Relaxed crystal structures

Ba2CuGe2O7 (P-421m), relaxed in r2SCAN:
{"group": "P-42_1m", "cell": {"a": 8.514, "c": 5.419}, "sites": [["Ba", "4e", 0.1664, 0.6664, 0.4922], ["Cu", "2a", 0, 0, 0], ["Ge", "4e", 0.3616, 0.8616, 0.0227], ["O", "2c", 0, 0.5, 0.8495], ["O", "4e", 0.3667, 0.8667, 0.7047], ["O", "8f", 0.0817, 0.1856, 0.8355]]}

Ba2PdGe2O7 (C2/c), relaxed in r2SCAN:
{"group": "C2/c", "cell": {"a": 15.335, "b": 6.864, "c": 7.632, "beta": 103.43}, "sites": [["Ba", "8f", 0.1779, 0.1268, 0.8182], ["Pd", "4a", 0, 0, 0], ["Ge", "8f", 0.0997, 0.3449, 0.2958], ["O", "4e", 0, 0.4851, 0.25], ["O", "8f", 0.1031, 0.1876, 0.1109], ["O", "8f", 0.1006, 0.1796, 0.4745], ["O", "8f", 0.1942, 0.4892, 0.3456]]}

BaBe2Ge2O7 (Pmn21), relaxed in r2SCAN:
{"group": "Pmn2_1", "cell": {"a": 11.877, "b": 5.06, "c": 4.728}, "sites": [["Ba", "2a", 0, 0.8156, 0.75], ["Be", "4b", 0.2505, 0.1653, 0.7359], ["Ge", "4b", 0.1324, 0.3331, 0.2231], ["O", "4b", 0.1359, 0.2849, 0.8591], ["O", "4b", 0.2334, 0.1294, 0.3875], ["O", "4b", 0.1361, 0.6674, 0.3012], ["O", "2a", 0, 0.2037, 0.3348]]}

SrBe2Ge2O7 (Pmn21), relaxed in r2SCAN:
{"group": "Pmn2_1", "cell": {"a": 11.73, "b": 4.995, "c": 4.663}, "sites": [["Sr", "2a", 0, 0.8372, 0.74], ["Be", "4b", 0.251, 0.1634, 0.7484], ["Ge", "4b", 0.1316, 0.3372, 0.2362], ["O", "4b", 0.1338, 0.2852, 0.8677], ["O", "4b", 0.237, 0.1358, 0.3964], ["O", "4b", 0.1328, 0.6744, 0.3225], ["O", "2a", 0, 0.1956, 0.3515]]}

Sr2CuGe2O7 (C2/c), relaxed in r2SCAN:
{"group": "C2/c", "cell": {"a": 14.954, "b": 6.503, "c": 7.159, "beta": 103.23}, "sites": [["Sr", "8f", 0.1816, 0.1066, 0.8258], ["Cu", "4a", 0, 0, 0], ["Ge", "8f", 0.1009, 0.3618, 0.2999], ["O", "4e", 0, 0.5139, 0.25], ["O", "8f", 0.1031, 0.1905, 0.1076], ["O", "8f", 0.0986, 0.1831, 0.4849], ["O", "8f", 0.1997, 0.5104, 0.3529]]}

Na2TiGe2O7 (P-1), relaxed in r2SCAN:
{"group": "P-1", "cell": {"a": 6.522, "b": 8.872, "c": 5.447, "alpha": 90.46, "beta": 92.16, "gamma": 70.75}, "sites": [["Ti", "2i", 0.3024, 0.2779, 0.2338], ["Ge", "2i", 0.6311, 0.1438, 0.7736], ["Ge", "2i", 0.9511, 0.3384, 0.7018], ["Na", "2i", 0.9157, 0.1213, 0.2622], ["Na", "2i", 0.3433, 0.5008, 0.7775], ["O", "2i", 0.3108, 0.0609, 0.2268], ["O", "2i", 0.8993, 0.1504, 0.7161], ["O", "2i", 0.4638, 0.2545, 0.5405], ["O", "2i", 0.5803, 0.233, 0.0619], ["O", "2i", 0.015, 0.3429, 0.3926], ["O", "2i", 0.1553, 0.3244, 0.919], ["O", "2i", 0.2908, 0.5093, 0.2422]]}

Li2ZrGe2O7 (P-1), relaxed in r2SCAN:
{"group": "P-1", "cell": {"a": 6.109, "b": 9.186, "c": 5.622, "alpha": 89.28, "beta": 94.46, "gamma": 69.61}, "sites": [["Zr", "2i", 0.3129, 0.2797, 0.2309], ["Ge", "2i", 0.6815, 0.1235, 0.7937], ["Ge", "2i", 0.9437, 0.3439, 0.6884], ["Li", "2i", 0.9171, 0.1534, 0.3082], ["Li", "2i", 0.3556, 0.4582, 0.7066], ["O", "2i", 0.2433, 0.0755, 0.2182], ["O", "2i", 0.9386, 0.1502, 0.7015], ["O", "2i", 0.4756, 0.2342, 0.5711], ["O", "2i", 0.6368, 0.1911, 0.0819], ["O", "2i", -0.0198, 0.3588, 0.3826], ["O", "2i", 0.1624, 0.3538, 0.8938], ["O", "2i", 0.3262, 0.5097, 0.274]]}

Na2SnGe2O7 (P-1), relaxed in r2SCAN:
{"group": "P-1", "cell": {"a": 6.655, "b": 9.03, "c": 5.508, "alpha": 89.66, "beta": 91.3, "gamma": 69.39}, "sites": [["Sn", "2i", 0.302, 0.2779, 0.2375], ["Ge", "2i", 0.6364, 0.1446, 0.7638], ["Ge", "2i", 0.9545, 0.3318, 0.7081], ["Na", "2i", 0.9096, 0.1203, 0.2724], ["Na", "2i", 0.3468, 0.5027, 0.7726], ["O", "2i", 0.3012, 0.0551, 0.2789], ["O", "2i", 0.9043, 0.1496, 0.7278], ["O", "2i", 0.4898, 0.2735, 0.5364], ["O", "2i", 0.5875, 0.2173, 0.0582], ["O", "2i", 0.003, 0.3455, 0.3963], ["O", "2i", 0.1735, 0.3105, 0.8946], ["O", "2i", 0.2805, 0.5143, 0.2142]]}

Ag2ZrGe2O7 (P-1), relaxed in r2SCAN:
{"group": "P-1", "cell": {"a": 6.743, "b": 9.314, "c": 5.655, "alpha": 88.14, "beta": 90.72, "gamma": 68.54}, "sites": [["Zr", "2i", 0.2974, 0.2733, 0.2375], ["Ge", "2i", 0.6496, 0.1363, 0.7607], ["Ge", "2i", 0.9416, 0.3388, 0.7143], ["Ag", "2i", 0.8895, 0.1397, 0.2561], ["Ag", "2i", 0.3433, 0.5086, 0.7616], ["O", "2i", 0.2761, 0.0595, 0.2799], ["O", "2i", 0.9004, 0.1595, 0.7272], ["O", "2i", 0.4753, 0.2548, 0.5478], ["O", "2i", 0.5816, 0.1877, 0.0518], ["O", "2i", 0.0041, 0.3553, 0.4164], ["O", "2i", 0.142, 0.323, 0.9168], ["O", "2i", 0.2932, 0.5079, 0.2186]]}

Sr2PdGe2O7 (C2/c), relaxed in r2SCAN:
{"group": "C2/c", "cell": {"a": 14.981, "b": 6.566, "c": 7.203, "beta": 103.43}, "sites": [["Sr", "8f", 0.1808, 0.1059, 0.8267], ["Pd", "4a", 0, 0, 0], ["Ge", "8f", 0.1026, 0.3643, 0.2999], ["O", "4e", 0, 0.5076, 0.25], ["O", "8f", 0.1065, 0.1961, 0.1076], ["O", "8f", 0.1047, 0.1905, 0.4886], ["O", "8f", 0.2002, 0.5137, 0.3497]]}

PbBe2Ge2O7 (Pmn21), relaxed in r2SCAN:
{"group": "Pmn2_1", "cell": {"a": 11.899, "b": 5.013, "c": 4.696}, "sites": [["Pb", "2a", 0, 0.8304, 0.74], ["Be", "4b", 0.2503, 0.1609, 0.8099], ["Ge", "4b", 0.1319, 0.3362, 0.2935], ["O", "4b", 0.1371, 0.2875, 0.93], ["O", "4b", 0.2324, 0.1328, 0.4617], ["O", "4b", 0.1347, 0.6722, 0.3869], ["O", "2a", 0, 0.2048, 0.4135]]}

Na2ThGe2O7 (P-1), relaxed in r2SCAN:
{"group": "P-1", "cell": {"a": 6.845, "b": 9.596, "c": 5.956, "alpha": 91.29, "beta": 94.41, "gamma": 69.29}, "sites": [["Th", "2i", 0.295, 0.2761, 0.2146], ["Ge", "2i", 0.6732, 0.1416, 0.7708], ["Ge", "2i", 0.9406, 0.334, 0.6767], ["Na", "2i", 0.8926, 0.1192, 0.282], ["Na", "2i", 0.3569, 0.4751, 0.7248], ["O", "2i", 0.2617, 0.0493, 0.2061], ["O", "2i", 0.9216, 0.1532, 0.7115], ["O", "2i", 0.5088, 0.2259, 0.5381], ["O", "2i", 0.6007, 0.2292, 0.0268], ["O", "2i", 0.9829, 0.337, 0.3905], ["O", "2i", 0.1428, 0.3449, 0.8609], ["O", "2i", 0.2944, 0.5199, 0.282]]}
